Relaxed structures: MgBi2F12

In MgBi2F12, a fraction x of the Bi atoms was replaced by Sb. Every composition used one cell of 15 atoms with 2 of these sites, and the atoms and the lattice relaxed.

MgBi2F12 (P-1), relaxed in vdW-DF2 (VASP):
{"group": "P-1", "cell": {"a": 5.162, "b": 5.567, "c": 8.931, "alpha": 73.97, "beta": 89.54, "gamma": 63.28}, "sites": [["Bi", "2i", 0.266, 0.5165, 0.7295], ["F", "2i", 0.0008, 0.2536, 0.124], ["F", "2i", 0.053, 0.2468, 0.4589], ["F", "2i", 0.0628, 0.2537, 0.8083], ["F", "2i", 0.4367, 0.7569, 0.0589], ["F", "2i", 0.4474, 0.7541, 0.3792], ["F", "2i", 0.4666, 0.765, 0.7094], ["Mg", "1a", 0, 0, 0]]}

MgBi2F12 (P-1), relaxed in r2SCAN+rVV10 (our DFT code):
{"group": "P-1", "cell": {"a": 4.991, "b": 5.429, "c": 8.572, "alpha": 74.07, "beta": 89.55, "gamma": 63.44}, "sites": [["Bi", "2i", 0.2657, 0.517, 0.727], ["F", "2i", 0.0015, 0.2566, 0.1263], ["F", "2i", 0.0509, 0.2481, 0.4619], ["F", "2i", 0.0632, 0.257, 0.8043], ["F", "2i", 0.4434, 0.7539, 0.0598], ["F", "2i", 0.4451, 0.751, 0.3806], ["F", "2i", 0.4689, 0.7591, 0.7126], ["Mg", "1a", 0, 0, 0]]}

MgBi2F12 (P-1), relaxed in HSE06+D3(BJ) (our DFT code):
{"group": "P-1", "cell": {"a": 5.097, "b": 5.465, "c": 8.858, "alpha": 74.06, "beta": 89.3, "gamma": 63.07}, "sites": [["Bi", "2i", 0.2702, 0.5119, 0.7343], ["F", "2i", 0.0153, 0.7394, 0.8762], ["F", "2i", 0.0395, 0.2592, 0.4457], ["F", "2i", 0.0765, 0.2547, 0.8147], ["F", "2i", 0.435, 0.7543, 0.0646], ["F", "2i", 0.4542, 0.7491, 0.373], ["F", "2i", 0.4635, 0.7546, 0.7122], ["Mg", "1a", 0, 0, 0]]}

MgBi2F12 (P-1), relaxed in LDA (SIESTA):
{"group": "P-1", "cell": {"a": 4.86, "b": 5.355, "c": 8.32, "alpha": 73.07, "beta": 88.77, "gamma": 63.8}, "sites": [["Bi", "2i", 0.265, 0.5318, 0.7161], ["F", "2i", 0.0241, 0.2501, 0.1278], ["F", "2i", 0.0441, 0.2653, 0.7905], ["F", "2i", 0.0747, 0.2275, 0.478], ["F", "2i", 0.4281, 0.7558, 0.3906], ["F", "2i", 0.4554, 0.7535, 0.0539], ["F", "2i", 0.4774, 0.7789, 0.7152], ["Mg", "1a", 0, 0, 0]]}

MgBiSbF12 (P1), relaxed in rVV10 (our DFT code):
15
Lattice="5.0513 0.0059 -0.0201 2.4701 4.8753 -0.0375 0.1132 2.6802 8.3265" pbc="T T T"
F 4.115 3.837 0.418
F 0.663 1.576 1.008
F 6.611 4.166 1.547
Bi 4.935 3.095 2.223
F 3.305 1.933 2.388
F 4.154 4.724 3.099
F 0.918 2.444 3.828
F 6.758 5.106 4.588
F 3.407 2.947 5.201
F 4.229 5.547 5.867
Sb 2.689 4.463 6.09
F 1.112 3.433 6.698
F 1.963 5.919 7.23
F 3.529 3.739 7.751
Mg 0.116 2.675 8.292

MgBiSbF12 (P1), relaxed in vdW-DF2 (VASP):
15
Lattice="5.1213 0.003 -0.0167 2.5015 4.9077 -0.0234 0.1194 2.7208 8.4666" pbc="T T T"
F 4.151 3.87 0.444
F 0.653 1.58 1.02
F 6.695 4.195 1.559
Bi 4.999 3.118 2.268
F 3.346 1.938 2.448
F 4.208 4.769 3.163
F 0.938 2.47 3.893
F 6.852 5.157 4.706
F 3.439 2.981 5.302
F 4.286 5.595 5.967
Sb 2.732 4.51 6.207
F 1.146 3.482 6.838
F 2.022 5.981 7.362
F 3.601 3.775 7.866
Mg 0.124 2.716 8.426

MgBiSbF12 (P1), relaxed in r2SCAN+rVV10 (our DFT code):
15
Lattice="4.9577 0.0071 -0.0242 2.4256 4.8093 -0.0461 0.1045 2.6311 8.1399" pbc="T T T"
F 4.047 3.779 0.411
F 0.648 1.563 0.992
F 6.48 4.1 1.511
Bi 4.846 3.051 2.176
F 3.246 1.913 2.311
F 4.068 4.646 3.02
F 0.896 2.411 3.754
F 6.635 5.023 4.457
F 3.352 2.91 5.074
F 4.145 5.457 5.739
Sb 2.632 4.393 5.943
F 1.091 3.38 6.535
F 1.919 5.82 7.053
F 3.449 3.684 7.57
Mg 0.108 2.625 8.108

MgBiSbF12 (P1), relaxed in HSE06+D3(BJ) (our DFT code):
15
Lattice="5.0697 0.002 -0.0034 2.4754 4.8202 -0.015 0.1395 2.6758 8.4164" pbc="T T T"
F 4.092 3.805 0.507
F 5.656 1.585 1.017
F 6.557 4.097 1.517
Bi 4.944 3.071 2.225
F 3.362 1.945 2.415
F 4.191 4.638 3.104
F 0.904 2.456 3.754
F 6.826 5.056 4.781
F 3.403 2.945 5.322
F 4.241 5.471 5.96
Sb 2.735 4.424 6.214
F 1.204 3.435 6.852
F 2.072 5.854 7.343
F 3.6 3.707 7.806
Mg 0.146 2.672 8.384

MgBiSbF12 (P1), relaxed in LDA (SIESTA):
15
Lattice="4.814 0.0162 -0.0225 2.3641 4.7641 -0.0543 0.108 2.5876 7.9306" pbc="T T T"
F 4.002 3.727 0.33
F 0.745 1.53 0.953
F 6.406 4.073 1.573
F 3.105 1.806 2.238
Bi 4.711 3 2.177
F 3.918 4.657 2.988
F 0.941 2.323 3.769
F 6.392 5 4.217
F 3.332 2.85 4.894
F 4.076 5.476 5.606
Sb 2.551 4.366 5.732
F 0.974 3.313 6.266
F 6.56 5.796 6.828
F 3.292 3.664 7.434
Mg 4.92 2.595 7.882

MgSb2F12 (P-1), relaxed in rVV10 (our DFT code) (doubtful: two programs disagree under rVV10):
{"group": "P-1", "cell": {"a": 5.028, "b": 5.413, "c": 8.696, "alpha": 74.26, "beta": 89.46, "gamma": 62.91}, "sites": [["F", "2i", 0.0099, 0.735, 0.8734], ["F", "2i", 0.0355, 0.2601, 0.4447], ["F", "2i", 0.0744, 0.2579, 0.8085], ["F", "2i", 0.4471, 0.7482, 0.0634], ["F", "2i", 0.4573, 0.7479, 0.7093], ["F", "2i", 0.4625, 0.7488, 0.3708], ["Mg", "1a", 0, 0, 0], ["Sb", "2i", 0.2667, 0.51, 0.7343]]}

MgSb2F12 (P-1), relaxed in vdW-DF2 (VASP):
{"group": "P-1", "cell": {"a": 5.088, "b": 5.446, "c": 8.81, "alpha": 74.14, "beta": 89.39, "gamma": 62.83}, "sites": [["F", "2i", 0.0149, 0.7355, 0.8734], ["F", "2i", 0.0356, 0.2606, 0.4429], ["F", "2i", 0.0777, 0.2574, 0.8112], ["F", "2i", 0.4433, 0.7486, 0.0657], ["F", "2i", 0.4568, 0.7488, 0.7076], ["F", "2i", 0.4645, 0.7491, 0.3707], ["Mg", "1a", 0, 0, 0], ["Sb", "2i", 0.2676, 0.5101, 0.7343]]}

MgSb2F12 (P-1), relaxed in HSE06+D3(BJ) (our DFT code):
{"group": "P-1", "cell": {"a": 5.046, "b": 5.369, "c": 8.781, "alpha": 74.15, "beta": 89.07, "gamma": 62.62}, "sites": [["F", "2i", 0.0263, 0.2696, 0.4316], ["F", "2i", 0.0277, 0.73, 0.8751], ["F", "2i", 0.0883, 0.2569, 0.8174], ["F", "2i", 0.4404, 0.7475, 0.069], ["F", "2i", 0.4559, 0.7419, 0.7098], ["F", "2i", 0.4679, 0.7479, 0.3651], ["Mg", "1a", 0, 0, 0], ["Sb", "2i", 0.2721, 0.5059, 0.7392]]}
